Relaxed structures from a DFT study of an adlayer of PhEt on Ru(10-15)

They can include metastable forms and reference structures, such as a clean host or a free molecule. Learned potentials proposed many of the starting structures, and made any amorphous part.

A slab (C32H40Ru100), relaxed in rev-vdW-DF2 with the first 50 atoms held:
172
Lattice="14.2115 0 0 -6.4626 11.9131 0 0 0 27.5" pbc="T T F"
Ru 7.378 0.919 6
Ru 6.086 3.301 6
Ru 4.793 5.684 6
Ru 3.501 8.067 6
Ru 2.208 10.449 6
Ru 0.273 0.148 6.134
Ru -1.02 2.53 6.134
Ru -2.312 4.913 6.134
Ru -3.605 7.296 6.134
Ru -4.897 9.678 6.134
Ru 4.793 1.058 6.803
Ru 3.501 3.441 6.803
Ru 2.208 5.824 6.803
Ru 0.916 8.206 6.803
Ru -0.377 10.589 6.803
Ru 11.899 0.287 6.937
Ru 10.607 2.67 6.937
Ru 9.314 5.053 6.937
Ru 8.022 7.435 6.937
Ru 6.729 9.818 6.937
Ru 2.208 1.198 7.607
Ru 0.916 3.581 7.607
Ru -0.377 5.963 7.607
Ru -1.669 8.346 7.607
Ru -2.962 10.729 7.607
Ru 9.314 0.427 7.741
Ru 8.022 2.81 7.741
Ru 6.729 5.192 7.741
Ru 5.437 7.575 7.741
Ru 4.144 9.957 7.741
Ru -0.377 1.338 8.41
Ru -1.669 3.72 8.41
Ru -2.962 6.103 8.41
Ru -4.254 8.485 8.41
Ru -5.547 10.868 8.41
Ru 6.729 0.567 8.544
Ru 5.437 2.949 8.544
Ru 4.144 5.332 8.544
Ru 2.852 7.714 8.544
Ru 1.559 10.097 8.544
Ru 11.25 1.477 9.214
Ru 9.957 3.86 9.214
Ru 8.665 6.242 9.214
Ru 7.372 8.625 9.214
Ru 6.08 11.008 9.214
Ru 4.144 0.706 9.348
Ru 2.852 3.089 9.348
Ru 1.559 5.471 9.348
Ru 0.267 7.854 9.348
Ru -1.026 10.237 9.348
Ru 8.662 1.613 10.021
Ru 7.376 4.001 10.005
Ru 6.082 6.387 10.01
Ru 4.79 8.768 10.007
Ru 3.502 11.159 10.012
Ru 1.573 0.851 10.124
Ru 0.279 3.236 10.13
Ru -1.021 5.615 10.112
Ru -2.301 7.991 10.143
Ru -3.601 10.385 10.136
Ru 6.086 1.758 10.764
Ru 4.791 4.131 10.764
Ru 3.499 6.535 10.763
Ru 2.207 8.908 10.778
Ru 0.91 11.294 10.787
Ru 13.174 0.967 10.948
Ru 11.876 3.356 10.914
Ru 10.594 5.754 10.928
Ru 9.289 8.138 10.941
Ru 8.012 10.528 10.933
Ru 3.465 1.899 11.646
Ru 2.162 4.267 11.624
Ru 0.898 6.649 11.633
Ru -1.706 11.408 11.613
Ru 10.577 1.116 11.729
Ru 9.264 3.506 11.746
Ru 7.998 5.877 11.715
Ru 6.718 8.262 11.698
Ru -0.408 9.043 11.652
Ru 5.396 10.652 11.733
Ru 0.864 2.056 12.319
Ru -0.406 4.383 12.311
Ru -2.988 9.183 12.316
Ru -4.256 11.571 12.33
Ru 6.704 3.619 12.449
Ru -1.696 6.778 12.423
Ru 7.939 1.228 12.55
Ru 5.412 6.013 12.499
Ru 4.089 8.435 12.476
Ru 2.842 10.756 12.451
Ru 12.577 2.21 13.067
Ru 11.217 4.512 13.11
Ru 9.992 6.963 13.136
Ru 4.097 3.793 13.243
Ru 1.569 8.568 13.192
Ru 8.715 9.363 13.153
Ru 7.431 11.786 13.181
Ru 5.394 1.439 13.276
Ru 2.807 6.218 13.291
Ru 0.282 10.865 13.342
C 5.661 6.498 14.62
H 6.612 7.035 14.637
H -0.113 5.715 14.672
C -1.2 5.861 14.679
C -1.72 7.18 14.659
C 4.419 7.225 14.825
H -1.033 8.025 14.758
H 10.176 0.028 14.881
C 7.77 1.189 14.854
C 5.679 5.09 14.867
H 4.472 8.32 14.923
H 2.051 0.592 14.969
H 8.604 1.892 14.951
H 0.967 2.865 15.044
H 6.659 4.612 14.975
C -2.042 4.74 15.045
C -3.132 7.383 14.993
H 6.323 8.979 15.046
C 7.101 9.736 15.045
C -4.776 10.351 15.044
C -5.2 11.745 14.955
C 6.692 11.11 15.136
C 6.437 1.696 15.182
C 10.228 6.259 15.246
C 1.606 11.721 15.18
C -0.067 0.22 15.318
C 4.494 4.385 15.265
C 10.764 4.913 15.272
C 3.249 5.137 15.32
C 3.248 6.582 15.345
C 8.449 9.346 15.292
H -3.723 10.177 15.268
C -0.795 11.257 15.294
H 5.643 11.334 15.325
C 5.367 0.768 15.351
H -1.55 3.843 15.419
H -3.397 8.347 15.419
H 3.226 10.31 15.375
H -1.603 10.552 15.505
C 0.554 10.823 15.505
C 3.029 11.382 15.547
H 12.861 1.901 15.616
H 6.372 2.7 15.596
H 2.031 8.313 15.583
H 10.357 2.855 15.697
H 8.932 3.906 15.712
H 9.264 6.413 15.745
H 8.68 8.384 15.745
H 4.423 1.088 15.807
H 2.382 4.632 15.752
H 4.578 3.472 15.86
C -0.408 1.496 16.045
C 9.994 3.849 16.01
H 0.772 9.857 15.964
C 0.683 2.56 16.069
C 2.237 7.367 16.136
H 1.283 6.816 16.178
H 1.585 2.192 16.583
H 0.338 3.457 16.607
C 3.306 11.737 17.017
H 13.543 1.222 17.087
H 9.605 0.897 17.201
H 4.345 11.498 17.292
C 10.118 3.995 17.534
H 3.648 8.295 17.522
C 2.719 7.706 17.553
H 2.639 11.175 17.689
H 11.168 3.894 17.852
H 9.762 4.982 17.867
H 9.528 3.228 18.057
H 2.921 6.787 18.124
H 1.962 8.288 18.099

A slab (C40H50Ru100), relaxed in rev-vdW-DF2 with the first 50 atoms held:
190
Lattice="14.2115 0 0 -6.4626 11.9131 0 0 0 27.5" pbc="T T F"
Ru 7.378 0.919 6
Ru 6.086 3.301 6
Ru 4.793 5.684 6
Ru 3.501 8.067 6
Ru 2.208 10.449 6
Ru 0.273 0.148 6.134
Ru -1.02 2.53 6.134
Ru -2.312 4.913 6.134
Ru -3.605 7.296 6.134
Ru -4.897 9.678 6.134
Ru 4.793 1.058 6.803
Ru 3.501 3.441 6.803
Ru 2.208 5.824 6.803
Ru 0.916 8.206 6.803
Ru -0.377 10.589 6.803
Ru 11.899 0.287 6.937
Ru 10.607 2.67 6.937
Ru 9.314 5.053 6.937
Ru 8.022 7.435 6.937
Ru 6.729 9.818 6.937
Ru 2.208 1.198 7.607
Ru 0.916 3.581 7.607
Ru -0.377 5.963 7.607
Ru -1.669 8.346 7.607
Ru -2.962 10.729 7.607
Ru 9.314 0.427 7.741
Ru 8.022 2.81 7.741
Ru 6.729 5.192 7.741
Ru 5.437 7.575 7.741
Ru 4.144 9.957 7.741
Ru -0.377 1.338 8.41
Ru -1.669 3.72 8.41
Ru -2.962 6.103 8.41
Ru -4.254 8.485 8.41
Ru -5.547 10.868 8.41
Ru 6.729 0.567 8.544
Ru 5.437 2.949 8.544
Ru 4.144 5.332 8.544
Ru 2.852 7.714 8.544
Ru 1.559 10.097 8.544
Ru 11.25 1.477 9.214
Ru 9.957 3.86 9.214
Ru 8.665 6.242 9.214
Ru 7.372 8.625 9.214
Ru 6.08 11.008 9.214
Ru 4.144 0.706 9.348
Ru 2.852 3.089 9.348
Ru 1.559 5.471 9.348
Ru 0.267 7.854 9.348
Ru -1.026 10.237 9.348
Ru 8.68 1.615 10.014
Ru 7.368 4 10.021
Ru 6.092 6.383 10.03
Ru 4.779 8.76 10
Ru 3.506 11.166 10.024
Ru 1.565 0.848 10.136
Ru 0.282 3.235 10.121
Ru -1.014 5.613 10.128
Ru -2.312 8.004 10.127
Ru -3.608 10.383 10.126
Ru 6.072 1.756 10.806
Ru 4.783 4.142 10.789
Ru 3.495 6.513 10.794
Ru 2.205 8.896 10.79
Ru 0.92 11.285 10.801
Ru 13.161 0.986 10.948
Ru 11.875 3.379 10.916
Ru 10.586 5.753 10.928
Ru 9.298 8.129 10.947
Ru 7.998 10.519 10.943
Ru 3.472 1.875 11.596
Ru 2.199 4.273 11.591
Ru 0.881 6.655 11.615
Ru -0.404 9.048 11.633
Ru -1.688 11.406 11.645
Ru 9.321 3.508 11.682
Ru 6.698 8.278 11.714
Ru 5.429 10.639 11.705
Ru 7.975 5.864 11.795
Ru 10.544 1.117 11.869
Ru -0.389 4.411 12.349
Ru -1.671 6.763 12.306
Ru -4.316 11.566 12.33
Ru 0.903 2.028 12.361
Ru -2.99 9.207 12.441
Ru 7.952 1.248 12.467
Ru 5.347 6.006 12.514
Ru 4.07 8.335 12.476
Ru 2.855 10.732 12.501
Ru 6.662 3.592 12.576
Ru 12.565 2.231 13.103
Ru 11.307 4.585 13.077
Ru 8.642 9.337 13.143
Ru 7.377 11.771 13.132
Ru 5.436 1.395 13.225
Ru 10.066 6.97 13.151
Ru 1.563 8.559 13.222
Ru 4.077 3.714 13.316
Ru 2.801 6.184 13.319
Ru 0.289 10.951 13.272
H 8.47 5.973 13.568
C 7.42 5.314 13.902
C 10.144 0.943 14.138
H 8.787 3.631 14.159
H 6.39 7.192 14.321
H 9.135 1.362 14.374
C 7.854 4.086 14.53
C 3.751 11.424 14.498
H 0.873 2.175 14.638
C 11.227 1.795 14.699
C 1.5 3.086 14.692
C 0.86 4.338 14.717
H -0.244 4.368 14.669
C 6.552 6.166 14.681
C -2.56 8.685 14.686
H -1.47 8.72 14.707
C -3.293 9.893 14.705
H -2.755 10.841 14.741
H 2.91 0.818 14.861
H 5.809 8.892 14.943
C 4.979 10.845 14.878
H 2.851 10.956 14.928
C 6.174 11.64 14.967
C 12.474 1.181 15.07
C 2.874 2.934 15.069
C 1.578 5.517 15.09
C -3.191 7.413 15.052
C -4.703 9.887 15.065
H -0.744 10.753 15.114
H 10.917 2.713 15.22
H -1.337 6.343 15.172
C 9.607 7.402 15.294
C 8.847 8.638 15.29
H 4.07 8.946 15.276
C 3.625 4.112 15.401
C 2.978 5.419 15.393
H 1.007 6.394 15.402
H 4.416 1.5 15.524
C 5.027 9.465 15.47
H -5.125 10.812 15.464
C 3.307 1.575 15.562
H -2.756 5.362 15.581
H 6.969 11.207 15.591
C -2.306 6.372 15.704
H 13.13 1.703 15.775
H 9.169 6.536 15.803
H 7.869 8.632 15.777
C 0.144 10.749 15.784
C 7.458 3.784 15.854
H 0.281 8.59 15.868
H 6.612 0.99 15.971
H 4.535 3.984 15.989
C 6.224 5.843 15.991
H 3.449 6.222 15.964
C 7.029 0.051 16.342
H 7.866 2.883 16.325
C 0.654 9.536 16.273
C 6.669 4.651 16.602
H 5.628 6.547 16.579
C 2.834 1.269 16.989
C 5.334 9.493 16.977
H 1.734 1.301 17.05
C -2.077 6.651 17.196
H 2.979 7.899 17.178
H 6.347 9.873 17.18
H 3.167 0.269 17.308
H -1.642 7.652 17.343
C 1.59 9.512 17.315
C 7.974 0.038 17.366
H 5.271 8.485 17.414
H 4.622 10.142 17.506
H -1.391 5.91 17.636
H 1.351 7.415 17.617
H 3.232 2.008 17.702
H 8.317 0.977 17.808
H -3.026 6.615 17.752
C 2.117 8.185 17.808
C 2.006 10.739 17.855
C 6.372 4.39 18.056
H 6.479 3.313 18.268
H 5.321 4.651 18.272
H 2.715 10.754 18.684
H 8.347 4.927 18.813
H 7.191 6.274 18.799
C 7.294 5.194 18.985
C 2.533 8.134 19.277
H 3.389 8.792 19.488
H 2.831 7.112 19.553
H 1.705 8.436 19.936
H 7.058 5.005 20.043

A slab (C40H50Ru100), relaxed in rev-vdW-DF2 with the first 50 atoms held:
190
Lattice="14.2115 0 0 -6.4626 11.9131 0 0 0 27.5" pbc="T T F"
Ru 7.378 0.919 6
Ru 6.086 3.301 6
Ru 4.793 5.684 6
Ru 3.501 8.067 6
Ru 2.208 10.449 6
Ru 0.273 0.148 6.134
Ru -1.02 2.53 6.134
Ru -2.312 4.913 6.134
Ru -3.605 7.296 6.134
Ru -4.897 9.678 6.134
Ru 4.793 1.058 6.803
Ru 3.501 3.441 6.803
Ru 2.208 5.824 6.803
Ru 0.916 8.206 6.803
Ru -0.377 10.589 6.803
Ru 11.899 0.287 6.937
Ru 10.607 2.67 6.937
Ru 9.314 5.053 6.937
Ru 8.022 7.435 6.937
Ru 6.729 9.818 6.937
Ru 2.208 1.198 7.607
Ru 0.916 3.581 7.607
Ru -0.377 5.963 7.607
Ru -1.669 8.346 7.607
Ru -2.962 10.729 7.607
Ru 9.314 0.427 7.741
Ru 8.022 2.81 7.741
Ru 6.729 5.192 7.741
Ru 5.437 7.575 7.741
Ru 4.144 9.957 7.741
Ru -0.377 1.338 8.41
Ru -1.669 3.72 8.41
Ru -2.962 6.103 8.41
Ru -4.254 8.485 8.41
Ru -5.547 10.868 8.41
Ru 6.729 0.567 8.544
Ru 5.437 2.949 8.544
Ru 4.144 5.332 8.544
Ru 2.852 7.714 8.544
Ru 1.559 10.097 8.544
Ru 11.25 1.477 9.214
Ru 9.957 3.86 9.214
Ru 8.665 6.242 9.214
Ru 7.372 8.625 9.214
Ru 6.08 11.008 9.214
Ru 4.144 0.706 9.348
Ru 2.852 3.089 9.348
Ru 1.559 5.471 9.348
Ru 0.267 7.854 9.348
Ru -1.026 10.237 9.348
Ru 8.686 1.605 10.03
Ru 7.376 4.008 10.028
Ru 6.095 6.379 10.026
Ru 4.777 8.764 10.001
Ru 3.5 11.161 10.022
Ru 1.567 0.85 10.14
Ru 0.285 3.239 10.117
Ru -1.021 5.623 10.124
Ru -2.313 8.006 10.132
Ru -3.611 10.384 10.123
Ru 6.074 1.75 10.803
Ru 4.777 4.143 10.798
Ru 3.489 6.516 10.778
Ru 2.201 8.894 10.783
Ru 0.907 11.287 10.793
Ru 13.176 0.991 10.938
Ru 11.868 3.377 10.925
Ru 10.57 5.74 10.95
Ru 9.296 8.112 10.95
Ru 7.993 10.521 10.935
Ru 3.475 1.873 11.615
Ru 2.203 4.28 11.59
Ru 0.871 6.662 11.611
Ru -0.409 9.058 11.649
Ru -1.683 11.404 11.641
Ru 9.309 3.502 11.68
Ru 6.714 8.284 11.692
Ru 5.418 10.622 11.719
Ru 7.948 5.859 11.816
Ru 10.575 1.111 11.89
Ru 0.918 2.049 12.347
Ru -0.376 4.431 12.329
Ru -1.707 6.768 12.314
Ru -4.32 11.575 12.331
Ru -2.992 9.179 12.417
Ru 7.936 1.256 12.477
Ru 6.617 3.601 12.528
Ru 5.351 6.016 12.508
Ru 4.053 8.348 12.468
Ru 2.81 10.712 12.506
Ru 12.635 2.29 13.111
Ru 11.322 4.596 13.107
Ru 8.636 9.347 13.124
Ru 7.323 11.766 13.132
Ru 5.442 1.388 13.229
Ru 10.017 6.96 13.21
Ru 1.57 8.556 13.211
Ru 4.073 3.728 13.335
Ru 2.799 6.184 13.313
Ru 0.313 10.935 13.363
C 7.356 5.597 13.807
H 10.03 5.368 14.021
H 6.486 7.594 14.03
C 4.243 11.867 13.995
C 10.212 1.316 14.06
H 9.124 1.403 14.308
H 8.418 3.733 14.263
H 3.448 11.11 14.319
C 6.542 6.584 14.469
C 5.582 11.494 14.538
H 0.831 2.399 14.632
C 7.67 4.45 14.622
C -2.624 8.934 14.627
C -3.451 10.089 14.649
H -2.986 11.075 14.609
C 11.054 2.365 14.651
C 1.489 3.282 14.728
H -0.198 4.637 14.65
H -1.544 9.062 14.669
C 0.898 4.555 14.752
H 6.441 9.52 14.778
H 2.744 0.956 14.984
H 10.551 3.285 14.989
C -3.157 7.631 15.046
C 12.831 0.683 15.073
C 2.844 3.068 15.132
H 4.722 9.598 15.059
C -4.832 9.998 15.062
C 12.315 2.018 15.233
C 1.65 5.698 15.158
H -1.218 6.725 15.222
C 9.656 7.539 15.344
C 8.821 8.711 15.323
C 5.667 10.142 15.252
C 3.654 4.218 15.425
C 3.053 5.548 15.418
H -5.323 10.905 15.424
H 1.109 6.584 15.498
H -1.326 11.386 15.494
C -0.236 11.465 15.508
H 0.025 9.298 15.623
C 0.544 10.261 15.616
H 13.687 0.44 15.714
H 4.254 1.554 15.703
C 3.163 1.702 15.683
H -2.55 5.671 15.718
H 2.542 8.361 15.705
C 6.149 6.463 15.811
C -2.185 6.713 15.76
H 7.851 8.637 15.812
H 6.228 1.707 15.917
H -1.388 2.712 15.91
H 9.286 6.664 15.887
C 6.81 0.781 15.963
H 4.572 4.07 16
C 7.28 4.365 15.963
H 3.575 6.342 15.956
H 5.582 7.282 16.267
C 1.816 10.292 16.281
C 8.069 0.794 16.526
H 7.614 3.513 16.561
C 6.524 5.368 16.587
C 2.492 8.992 16.618
C 2.325 11.502 16.707
C 5.946 10.242 16.756
H 8.509 1.728 16.881
H 3.533 9.186 16.916
H 6.974 10.578 16.959
C 2.592 1.478 17.09
H 1.496 1.593 17.092
C -1.991 7.137 17.222
H 5.831 9.261 17.246
H 3.283 11.529 17.231
H -1.653 8.184 17.292
H 5.268 10.95 17.255
H 2.832 0.468 17.455
H 0.739 8.006 17.491
H -1.246 6.502 17.725
C 1.784 8.23 17.748
H 3.005 2.209 17.803
H -2.939 7.059 17.777
H 2.289 7.275 17.955
C 6.215 5.312 18.061
H 5.254 5.817 18.256
H 6.092 4.261 18.375
H 7.449 7.026 18.615
H 8.284 5.463 18.742
H 1.779 8.828 18.672
C 7.32 5.97 18.901
H 7.084 5.932 19.974

A slab (C40H50Ru100), relaxed in rev-vdW-DF2 with the first 50 atoms held:
190
Lattice="14.2115 0 0 -6.4626 11.9131 0 0 0 27.5" pbc="T T F"
Ru 7.378 0.919 6
Ru 6.086 3.301 6
Ru 4.793 5.684 6
Ru 3.501 8.067 6
Ru 2.208 10.449 6
Ru 0.273 0.148 6.134
Ru -1.02 2.53 6.134
Ru -2.312 4.913 6.134
Ru -3.605 7.296 6.134
Ru -4.897 9.678 6.134
Ru 4.793 1.058 6.803
Ru 3.501 3.441 6.803
Ru 2.208 5.824 6.803
Ru 0.916 8.206 6.803
Ru -0.377 10.589 6.803
Ru 11.899 0.287 6.937
Ru 10.607 2.67 6.937
Ru 9.314 5.053 6.937
Ru 8.022 7.435 6.937
Ru 6.729 9.818 6.937
Ru 2.208 1.198 7.607
Ru 0.916 3.581 7.607
Ru -0.377 5.963 7.607
Ru -1.669 8.346 7.607
Ru -2.962 10.729 7.607
Ru 9.314 0.427 7.741
Ru 8.022 2.81 7.741
Ru 6.729 5.192 7.741
Ru 5.437 7.575 7.741
Ru 4.144 9.957 7.741
Ru -0.377 1.338 8.41
Ru -1.669 3.72 8.41
Ru -2.962 6.103 8.41
Ru -4.254 8.485 8.41
Ru -5.547 10.868 8.41
Ru 6.729 0.567 8.544
Ru 5.437 2.949 8.544
Ru 4.144 5.332 8.544
Ru 2.852 7.714 8.544
Ru 1.559 10.097 8.544
Ru 11.25 1.477 9.214
Ru 9.957 3.86 9.214
Ru 8.665 6.242 9.214
Ru 7.372 8.625 9.214
Ru 6.08 11.008 9.214
Ru 4.144 0.706 9.348
Ru 2.852 3.089 9.348
Ru 1.559 5.471 9.348
Ru 0.267 7.854 9.348
Ru -1.026 10.237 9.348
Ru 8.686 1.605 10.03
Ru 7.376 4.008 10.028
Ru 6.095 6.379 10.026
Ru 4.777 8.763 10.001
Ru 3.5 11.161 10.022
Ru 1.567 0.85 10.14
Ru 0.285 3.239 10.117
Ru -1.021 5.623 10.124
Ru -2.313 8.006 10.132
Ru -3.611 10.384 10.124
Ru 6.074 1.75 10.803
Ru 4.777 4.143 10.798
Ru 3.489 6.516 10.778
Ru 2.201 8.894 10.783
Ru 0.907 11.287 10.793
Ru 13.176 0.991 10.938
Ru 11.868 3.377 10.925
Ru 10.57 5.74 10.95
Ru 9.296 8.111 10.95
Ru 7.993 10.521 10.935
Ru 3.475 1.873 11.614
Ru 2.203 4.28 11.59
Ru 0.871 6.662 11.611
Ru -0.409 9.058 11.649
Ru -1.683 11.404 11.641
Ru 9.309 3.502 11.68
Ru 6.714 8.283 11.692
Ru 5.418 10.622 11.719
Ru 7.949 5.858 11.816
Ru 10.575 1.111 11.89
Ru 0.918 2.049 12.348
Ru -0.377 4.431 12.33
Ru -1.707 6.768 12.315
Ru -4.32 11.575 12.331
Ru -2.992 9.18 12.418
Ru 7.936 1.256 12.477
Ru 6.618 3.601 12.528
Ru 5.351 6.016 12.508
Ru 4.053 8.347 12.469
Ru 2.81 10.712 12.506
Ru 12.634 2.29 13.11
Ru 11.322 4.596 13.107
Ru 8.635 9.346 13.124
Ru 7.322 11.766 13.132
Ru 5.442 1.388 13.229
Ru 10.017 6.959 13.21
Ru 1.57 8.556 13.212
Ru 4.073 3.727 13.335
Ru 2.799 6.183 13.313
Ru 0.314 10.934 13.363
C 7.359 5.594 13.806
H 10.033 5.37 14.024
H 6.487 7.591 14.026
C 4.242 11.865 13.995
C 10.213 1.315 14.06
H 9.124 1.403 14.308
H 8.423 3.732 14.264
H 3.448 11.11 14.32
C 6.543 6.581 14.466
C 5.582 11.493 14.538
H 0.829 2.396 14.631
C 7.673 4.448 14.622
H -0.199 4.635 14.648
C -2.626 8.936 14.628
C -3.453 10.09 14.65
H -2.988 11.076 14.61
C 11.055 2.364 14.652
C 1.488 3.279 14.725
C 0.897 4.553 14.749
H -1.546 9.065 14.671
H 6.435 9.516 14.778
H 2.739 0.953 14.982
H 10.552 3.285 14.989
C -3.158 7.633 15.047
C 12.831 0.681 15.073
C 2.842 3.064 15.13
H 4.717 9.6 15.064
C -4.834 9.999 15.062
C 12.316 2.016 15.233
C 1.649 5.696 15.156
H -1.22 6.724 15.226
C 9.655 7.54 15.344
C 8.819 8.712 15.323
C 5.664 10.14 15.253
C 3.653 4.214 15.424
C 3.052 5.544 15.417
H -5.325 10.906 15.423
H 1.109 6.581 15.497
H -1.32 11.367 15.494
C -0.231 11.449 15.509
H 0.035 9.281 15.621
C 0.551 10.246 15.618
H 13.687 0.438 15.715
H 4.249 1.548 15.703
C 3.158 1.698 15.681
H -2.554 5.676 15.729
H 2.547 8.345 15.718
C 6.148 6.46 15.807
C -2.187 6.717 15.764
H 7.85 8.637 15.811
H 6.23 1.691 15.916
H -1.387 2.71 15.91
H 9.286 6.665 15.888
C 6.814 0.766 15.963
H 4.57 4.064 16.001
C 7.28 4.364 15.963
H 3.574 6.337 15.957
H 5.58 7.279 16.261
C 1.822 10.279 16.284
C 8.072 0.781 16.527
H 7.615 3.512 16.561
C 6.522 5.366 16.584
C 2.498 8.98 16.628
C 2.33 11.49 16.711
C 5.947 10.242 16.757
H 8.511 1.716 16.881
H 3.538 9.176 16.926
H 6.977 10.575 16.958
C 2.585 1.477 17.088
H 1.49 1.593 17.088
C -1.99 7.15 17.224
H 5.829 9.264 17.249
H 3.286 11.518 17.237
H -1.647 8.195 17.287
H 5.273 10.955 17.256
H 2.823 0.466 17.455
H 0.743 8 17.505
H -1.248 6.513 17.73
H 2.998 2.208 17.801
H -2.938 7.08 17.78
C 1.787 8.226 17.761
H 2.293 7.272 17.977
C 6.201 5.314 18.056
H 5.181 5.704 18.224
H 6.199 4.266 18.398
H 7.204 7.183 18.578
H 1.78 8.831 18.681
H 8.222 5.74 18.76
C 7.2 6.127 18.891
H 6.952 6.089 19.961

A slab (C40H50Ru100), relaxed in rev-vdW-DF2 with the first 50 atoms held:
190
Lattice="14.2115 0 0 -6.4626 11.9131 0 0 0 27.5" pbc="T T F"
Ru 7.378 0.919 6
Ru 6.086 3.301 6
Ru 4.793 5.684 6
Ru 3.501 8.067 6
Ru 2.208 10.449 6
Ru 0.273 0.148 6.134
Ru -1.02 2.53 6.134
Ru -2.312 4.913 6.134
Ru -3.605 7.296 6.134
Ru -4.897 9.678 6.134
Ru 4.793 1.058 6.803
Ru 3.501 3.441 6.803
Ru 2.208 5.824 6.803
Ru 0.916 8.206 6.803
Ru -0.377 10.589 6.803
Ru 11.899 0.287 6.937
Ru 10.607 2.67 6.937
Ru 9.314 5.053 6.937
Ru 8.022 7.435 6.937
Ru 6.729 9.818 6.937
Ru 2.208 1.198 7.607
Ru 0.916 3.581 7.607
Ru -0.377 5.963 7.607
Ru -1.669 8.346 7.607
Ru -2.962 10.729 7.607
Ru 9.314 0.427 7.741
Ru 8.022 2.81 7.741
Ru 6.729 5.192 7.741
Ru 5.437 7.575 7.741
Ru 4.144 9.957 7.741
Ru -0.377 1.338 8.41
Ru -1.669 3.72 8.41
Ru -2.962 6.103 8.41
Ru -4.254 8.485 8.41
Ru -5.547 10.868 8.41
Ru 6.729 0.567 8.544
Ru 5.437 2.949 8.544
Ru 4.144 5.332 8.544
Ru 2.852 7.714 8.544
Ru 1.559 10.097 8.544
Ru 11.25 1.477 9.214
Ru 9.957 3.86 9.214
Ru 8.665 6.242 9.214
Ru 7.372 8.625 9.214
Ru 6.08 11.008 9.214
Ru 4.144 0.706 9.348
Ru 2.852 3.089 9.348
Ru 1.559 5.471 9.348
Ru 0.267 7.854 9.348
Ru -1.026 10.237 9.348
Ru 8.674 1.635 10.012
Ru 7.39 3.999 10.016
Ru 6.08 6.378 10.018
Ru 4.794 8.759 10.015
Ru 3.483 11.139 9.992
Ru 1.56 0.857 10.125
Ru 0.269 3.234 10.137
Ru -1.019 5.617 10.118
Ru -2.305 7.995 10.128
Ru -3.603 10.39 10.139
Ru 6.09 1.755 10.805
Ru 4.784 4.14 10.806
Ru 3.49 6.513 10.797
Ru 2.196 8.9 10.788
Ru 0.911 11.281 10.787
Ru 13.17 0.991 10.921
Ru 11.862 3.365 10.947
Ru 10.591 5.749 10.927
Ru 9.293 8.135 10.922
Ru 8.01 10.505 10.937
Ru 3.478 1.876 11.642
Ru 2.175 4.259 11.621
Ru 0.913 6.654 11.592
Ru -0.405 9.036 11.641
Ru -1.701 11.425 11.635
Ru 10.604 1.102 11.691
Ru 8.037 5.891 11.698
Ru 5.408 10.656 11.698
Ru 6.705 8.253 11.755
Ru 9.251 3.494 11.876
Ru 0.846 2.032 12.329
Ru -2.972 9.145 12.313
Ru -0.382 4.398 12.383
Ru -1.667 6.821 12.388
Ru -4.295 11.575 12.427
Ru 8.012 1.207 12.493
Ru 6.661 3.635 12.47
Ru 4.079 8.407 12.513
Ru 2.788 10.729 12.46
Ru 5.369 5.981 12.573
Ru 12.483 2.174 13.132
Ru 11.243 4.617 13.12
Ru 9.971 6.98 13.077
Ru 7.319 11.715 13.12
Ru 4.139 3.777 13.222
Ru 8.765 9.359 13.163
Ru 0.273 10.93 13.222
Ru 5.447 1.426 13.27
Ru 2.816 6.132 13.302
Ru 1.566 8.572 13.282
H 7.078 8.316 13.621
C 6.075 7.738 13.946
C 8.819 3.284 14.13
H 7.357 6.016 14.347
H 5.158 9.674 14.314
H 7.877 3.831 14.377
C 8.701 1.857 14.515
C 0.179 4.825 14.48
C -0.99 5.675 14.456
C -0.917 7.103 14.506
C 6.399 6.49 14.602
C 5.136 8.615 14.605
C 1.681 0.531 14.709
H 2.188 1.501 14.712
C 10.005 3.982 14.702
C -4.011 11.256 14.676
H -2.928 11.321 14.744
C 9.861 1.106 14.796
C 11.162 1.735 14.809
C 0.363 7.732 14.828
H 0.004 3.835 14.925
H -1.917 5.268 14.888
C 1.48 5.423 14.853
H -1.795 7.592 14.925
H 4.364 1.2 15.045
H 7.791 1.543 15.042
C 11.185 3.187 14.974
C 1.534 6.875 15.043
H 3.9 10.942 14.997
C 0.28 0.486 15.063
C -4.61 9.971 15.072
H 2.47 3.576 15.31
C 8.184 9.92 15.278
C 7.387 11.132 15.264
H 11.902 1.185 15.401
H -0.182 1.409 15.425
H 9.798 4.836 15.365
H -2.709 9.074 15.382
H 2.237 11.341 15.433
H 0.277 8.587 15.512
C 3.278 11.697 15.509
H 11.889 3.565 15.723
H -4.066 7.99 15.748
H -1.135 10.872 15.693
H 6.4 11.098 15.73
C 5.209 1.123 15.768
C 2.299 4.558 15.803
C 5.794 6.176 15.839
H 2.264 7.239 15.774
C 4.566 8.247 15.829
C -3.71 9.035 15.844
H 7.764 9.047 15.789
H 3.294 5.009 15.95
H 5.202 3.25 16.119
C -0.786 11.782 16.195
H 3.893 8.951 16.33
C 5.597 2.286 16.446
H 6.114 5.266 16.357
C 4.884 7.033 16.463
C 3.702 11.795 16.985
H 11.239 0.09 17.094
H 0.675 3.807 17.071
H 1.349 9.965 17.063
C 1.638 4.329 17.172
C -3.607 9.422 17.326
C 0.073 11.669 17.297
H -3.247 10.458 17.434
H 9.613 0.687 17.492
C 6.47 2.186 17.527
H 3.497 10.851 17.513
H -0.294 9.586 17.551
H 1.448 5.288 17.678
C 0.532 10.294 17.734
H 2.286 3.719 17.822
C 4.36 6.746 17.848
H -4.588 9.353 17.818
H 3.287 7.002 17.902
H -2.908 8.758 17.86
C 6.923 0.933 17.954
H 6.786 3.085 18.062
H 4.434 5.666 18.057
H 5.04 8.616 18.749
H 7.574 0.877 18.828
H 6.188 7.272 18.917
C 5.119 7.532 18.926
C 0.991 10.167 19.185
H 1.241 9.121 19.413
H 1.888 10.77 19.39
H 4.721 7.319 19.929
H 0.202 10.487 19.882
